Relaxed structures from a DFT study of the aqueous cleavage of the Si-N bond of Si(OH)3-NHSiH3 (a cluster model of silicon nitride) by HCl; 3 further explicit waters, its parts already together

They can include metastable forms and fragments. Learned potentials proposed many of the starting structures.

The reactants' complex (1 Cl, 14 H, 1 N, 6 O and 2 Si atoms, singlet), relaxed in B3LYP-D4 in a continuum of water:
24
pbc="F F F"
O 0.601 -1.422 -2.041
Si 0.351 -0.141 -1.104
O 1.19 1.094 -1.701
O -1.218 0.081 -0.796
N 1.084 -0.512 0.548
Si 0.234 -1.721 1.637
Cl 0.866 2.023 2.418
O -1.003 -3.528 -1.988
O 1.346 3.375 -0.374
O -1.944 1.873 1.004
H -0.018 -2.208 -2.017
H 1.234 1.98 -1.229
H -1.53 0.782 -0.148
H 1.138 0.383 1.107
H -0.042 -2.907 0.805
H 1.178 -2.01 2.733
H -0.992 -1.054 2.101
H 2.069 -0.794 0.419
H -1.847 -3.363 -2.439
H -1.251 -3.727 -1.07
H 1.2 3.081 0.556
H 0.605 3.97 -0.569
H -1.119 2.003 1.529
H -2.134 2.743 0.619

The products' complex (1 Cl, 14 H, 1 N, 6 O and 2 Si atoms, singlet), relaxed in B3LYP-D4 in a continuum of water:
24
pbc="F F F"
O 0.302 2.498 -0.132
Si 0.453 0.943 -0.542
O -1.013 0.284 -0.761
O 1.443 0.889 -1.823
N -1.557 3.122 1.75
Si -1.591 1.952 3.054
Cl 1.369 -0.122 1.022
O -1.278 -2.349 -0.986
O 2.34 -1.447 -2.705
O 1.312 -3.339 -0.972
H -0.386 2.741 0.57
H -1.113 -0.707 -0.857
H 1.788 0.009 -2.151
H -2.424 3.182 1.208
H -1.905 0.633 2.459
H -0.246 1.938 3.673
H -2.599 2.257 4.104
H 3.308 -1.491 -2.682
H -1.666 -2.592 -1.841
H 1.406 -4.263 -1.254
H -0.377 -2.75 -0.99
H 2.034 -2.155 -2.09
H 1.71 -3.305 -0.087
H -1.31 4.073 2.034

An intermediate (1 Cl, 14 H, 1 N, 6 O and 2 Si atoms, singlet), relaxed in B3LYP-D4 in a continuum of water:
24
pbc="F F F"
O -0.24 2.088 -1.018
Si -0.042 1.529 0.529
O -1.114 1.951 1.711
O 1.272 0.586 0.896
N -1.087 -0.011 0.137
Si -1.657 -1.025 1.534
Cl 1.269 3.48 1.041
O 2.021 -2.045 0.395
O 0.217 -1.946 -1.627
O 0.221 0.349 -3.241
H -0.589 -0.629 -0.538
H -0.901 2.755 2.208
H 2.054 1.077 1.189
H -1.914 0.31 -0.386
H -1.87 -2.386 0.998
H -0.603 -1.021 2.564
H -2.921 -0.441 2.017
H 0.186 2.939 -1.205
H 1.82 -1.108 0.616
H 2.957 -2.051 0.143
H 0.926 -2.13 -0.961
H -0.299 -2.762 -1.708
H 0.243 -0.507 -2.763
H 0.05 0.999 -2.53
